Relaxed surfaces of AlInAs2CdZnS2 (P21)

Miller indices refer to the conventional cell with roughly a = 8.1 Å, b = 6.7 Å, c = 7.0 Å, beta = 90.2°. A slab's termination, or an adsorbate's site, needn't be the most stable one. Unless it was free, the lattice is the bulk crystal's, which may come from another functional.

A (100) slab (4 Al, 8 As, 4 Cd, 4 In, 8 S and 4 Zn atoms), relaxed in r2SCAN:
32
Lattice="6.6902 0 0 0 7.0247 0 0 0 28.7956" pbc="T T F"
S 2.538 3.858 7.127
S 6.133 6.314 7.277
Zn 0.407 4.29 7.745
Cd 3.705 5.972 7.759
As 5.936 2.708 9.126
Al 6.667 0.378 9.206
In 3.325 2.834 9.304
As 2.406 0.405 9.434
As 5.749 6.396 11.243
In 6.67 3.95 11.331
Al 3.316 6.393 11.443
As 2.592 4.059 11.518
Cd 0.123 0.488 13.327
S 2.723 0.497 13.362
Zn 3.463 2.773 13.384
S 5.841 2.873 13.499
S 2.496 3.784 15.297
Zn 0.118 3.884 15.412
S 6.068 6.16 15.434
Cd 3.468 6.17 15.469
As 5.937 2.598 17.278
Al 6.661 0.264 17.353
In 3.325 2.707 17.465
As 2.404 0.261 17.553
As 5.751 6.253 19.361
In 6.67 3.823 19.491
Al 3.322 6.279 19.589
As 2.591 3.949 19.669
Cd 0.36 0.685 21.036
Zn 3.752 2.367 21.051
S 2.788 0.343 21.518
S 5.883 2.799 21.669
